Relaxed structures from a DFT study of these cases:
- triethylaluminium adsorbed on methylated amorphous SiO2 (a model of SiOCH), with 2.8 Si-CH3 and 1.4 OH per nm²
- the reaction O-H* + AlEt3 → O-AlEt2* + C2H6 (AlEt3 = triethylaluminium) on methylated amorphous SiO2 (a model of SiOCH), with 2.8 Si-CH3 and 1.4 OH per nm²

They can include metastable forms and reference structures, such as a clean host or a free molecule. Learned potentials proposed many of the starting structures, and made any amorphous part.

A slab (AlC8H29O56Si29), relaxed in r2SCAN+rVV10 with the first 34 atoms held:
123
Lattice="12.0481 0 0 -0.1842 12.0409 0 0 0 32.5" pbc="T T F"
H 6.495 8.504 6
H 1.397 2.37 6.221
H 5.891 4.253 6.189
H 11.44 11.547 6.236
O 0.269 11.59 6.618
O 0.771 2.226 6.933
O 8.161 3.645 7.092
H 10.634 4.226 7.212
Si 6.606 3.958 7.436
Si 6.571 8.685 7.449
Si 0.771 0.764 7.654
O 7.192 10.182 7.744
H 2.94 4.14 7.884
Si 9.444 3.98 8.027
O 5.941 2.668 8.148
O 7.549 7.546 8.092
O 5.076 8.57 8.086
O 2.237 0.405 8.21
O 6.488 5.182 8.481
O 9.145 0.083 8.704
O 11.695 0.874 8.784
O 9.067 5.368 8.81
O 3.884 10.753 8.875
O 9.703 2.679 8.951
Si 7.654 6.183 8.968
Si 7.948 10.878 9
Si 3.326 0.06 9.346
Si 10.2 1.178 9.301
Si 4.285 9.267 9.312
O 8.806 9.659 9.647
O 2.968 8.441 9.835
O 6.863 11.426 10.101
O 5.329 9.28 10.562
O 2.308 11.819 10.685
Si 3.018 4.297 9.329
O 3.028 5.893 9.456
O 4.474 1.162 9.661
Si 5.367 2.513 9.668
O 4.383 3.741 9.992
O 1.801 3.604 10.148
O 7.309 6.462 10.517
Si 2.854 7.019 10.57
O 6.541 2.626 10.801
O 10.321 1.087 10.905
Si 9.198 9.484 11.215
O 1.404 6.782 11.26
O 11.727 3.254 11.539
O 10.669 10.043 11.49
O 4.134 7.029 11.579
Si 1.298 3.315 11.663
O 9.019 7.969 11.722
Si 7.087 11.466 11.715
Si 10.466 2.331 11.933
O 9.039 3.154 11.874
Si 4.968 8.398 11.917
Si 7.576 2.413 12.032
Si 7.676 7.089 11.954
Si 2.003 0.295 12.132
O 7.926 0.846 12.068
O 8.165 10.347 12.098
O 1.972 1.93 12.211
O 0.309 11.844 12.334
O 6.407 7.959 12.518
O 1.682 4.577 12.638
Si 1.149 6.124 12.726
O 5.853 11.263 12.739
Si 11.417 10.628 12.797
O 3.973 9.245 12.865
O 8.005 5.96 13.037
O 11.683 6.134 13.313
O 0.253 9.374 13.303
O 2.729 11.612 13.261
O 10.757 1.832 13.428
O 7.05 2.767 13.526
O 1.92 7.18 13.707
H 9.213 3.867 13.774
O 10.389 11.27 13.892
Si 3.348 10.274 13.954
Si 1.125 8.478 14.334
Si 5.953 11.245 14.404
Si 10.312 0.728 14.528
Si 8.496 5.766 14.58
O 9.142 4.264 14.653
H 7.082 9.127 14.697
H 8.275 10.417 14.726
O 8.752 1.038 14.838
O 6.202 0.729 14.916
Si 7.346 1.874 14.896
Si 11.307 6.462 14.903
O 2.258 9.491 14.877
O 4.524 10.706 14.949
O 9.717 6.787 14.959
C 7.273 10.142 15.047
H 6.225 5.477 15.449
O 0.065 7.826 15.365
H 11.474 4.132 15.693
C 7.096 6.07 15.73
H 6.815 7.123 15.681
O 11.163 0.898 15.862
H 0.93 5.04 15.94
C 11.888 5.096 15.987
H 7.236 10.142 16.14
C 7.137 2.784 16.477
H 6.175 3.297 16.5
H 10.615 9.962 16.595
H 7.927 3.498 16.682
H 7.354 5.845 16.766
H 11.615 5.291 17.026
H 0.255 9.922 17.061
H 7.123 2.035 17.273
Al 11.42 0.828 17.548
C 11.286 9.934 17.457
H 9.959 3.536 17.669
H 0.389 3.127 17.973
H 11.13 8.972 17.953
C 11.069 11.125 18.396
C 11.704 2.507 18.497
C 10.386 3.293 18.644
H 10.067 11.072 18.845
H 9.63 2.727 19.196
H 10.527 4.237 19.18
H 11.753 11.071 19.251
H 0.077 2.308 19.488

A slab (AlC8H29O56Si29), relaxed in r2SCAN+rVV10 with the first 34 atoms held:
123
Lattice="12.0481 0 0 -0.1842 12.0409 0 0 0 32.5" pbc="T T F"
H 6.495 8.504 6
H 1.397 2.37 6.221
H 5.891 4.253 6.189
H 11.44 11.547 6.236
O 0.269 11.59 6.618
O 0.771 2.226 6.933
O 8.161 3.645 7.092
H 10.634 4.226 7.212
Si 6.606 3.958 7.436
Si 6.571 8.685 7.449
Si 0.771 0.764 7.654
O 7.192 10.182 7.744
H 2.94 4.14 7.884
Si 9.444 3.98 8.027
O 5.941 2.668 8.148
O 7.549 7.546 8.092
O 5.076 8.57 8.086
O 2.237 0.405 8.21
O 6.488 5.182 8.481
O 9.145 0.083 8.704
O 11.695 0.874 8.784
O 9.067 5.368 8.81
O 3.884 10.753 8.875
O 9.703 2.679 8.951
Si 7.654 6.183 8.968
Si 7.948 10.878 9
Si 3.326 0.06 9.346
Si 10.2 1.178 9.301
Si 4.285 9.267 9.312
O 8.806 9.659 9.647
O 2.968 8.441 9.835
O 6.863 11.426 10.101
O 5.329 9.28 10.562
O 2.308 11.819 10.685
Si 3.018 4.3 9.328
O 3.021 5.895 9.462
O 4.473 1.163 9.661
Si 5.366 2.514 9.67
O 4.382 3.744 9.991
O 1.798 3.608 10.142
O 7.308 6.462 10.516
Si 2.853 7.022 10.576
O 6.532 2.626 10.812
O 10.323 1.089 10.903
Si 9.199 9.486 11.216
O 1.407 6.785 11.278
O 11.72 3.268 11.525
O 10.67 10.042 11.502
O 4.135 7.031 11.582
Si 1.291 3.316 11.654
O 9.022 7.97 11.717
Si 7.087 11.469 11.716
Si 10.462 2.339 11.923
O 9.033 3.159 11.867
Si 4.971 8.399 11.918
Si 7.574 2.411 12.04
Si 7.679 7.092 11.95
Si 2.002 0.291 12.131
O 7.933 0.847 12.061
O 8.163 10.346 12.098
O 1.958 1.927 12.195
O 0.316 11.825 12.347
O 6.411 7.96 12.516
O 1.679 4.57 12.641
Si 1.155 6.121 12.742
O 5.856 11.277 12.746
Si 11.42 10.615 12.813
O 3.984 9.243 12.875
O 8.013 5.966 13.033
O 11.694 6.126 13.346
O 0.24 9.35 13.324
O 2.739 11.61 13.252
O 10.765 1.836 13.411
O 7.07 2.759 13.542
H 9.186 3.875 13.733
O 1.926 7.172 13.729
O 10.404 11.265 13.912
Si 3.354 10.277 13.956
Si 1.129 8.471 14.356
Si 5.96 11.255 14.413
Si 10.343 0.732 14.528
O 9.167 4.269 14.617
Si 8.499 5.764 14.575
H 7.071 9.124 14.688
H 8.271 10.409 14.734
O 8.782 1.023 14.837
H 1.801 2.657 14.754
O 6.226 0.733 14.939
Si 7.383 1.868 14.916
Si 11.305 6.461 14.929
O 2.261 9.495 14.879
O 9.716 6.786 14.976
C 7.268 10.135 15.048
O 4.523 10.724 14.952
H 2.455 1.15 15.294
H 6.228 5.44 15.417
O 0.08 7.811 15.402
H 11.344 4.141 15.639
C 2.079 2.112 15.665
H 4.053 3.041 15.71
C 7.087 6.044 15.714
H 6.79 7.094 15.663
O 11.235 0.944 15.827
H 0.867 4.934 15.96
C 11.829 5.05 16.002
H 7.228 10.126 16.14
C 3.212 2.856 16.383
C 7.24 2.774 16.504
Al 0.427 1.797 16.648
H 6.313 3.344 16.565
H 8.082 3.432 16.697
H 2.888 3.825 16.773
H 7.332 5.818 16.752
H 11.545 5.212 17.044
H 3.597 2.284 17.23
H 7.208 2.014 17.29
H 10.094 3.138 18.222
C 0.032 2.27 18.499
H 10.068 1.428 18.596
H 0.536 3.212 18.742
C 10.583 2.364 18.819
H 0.505 1.529 19.157
H 10.396 2.6 19.87
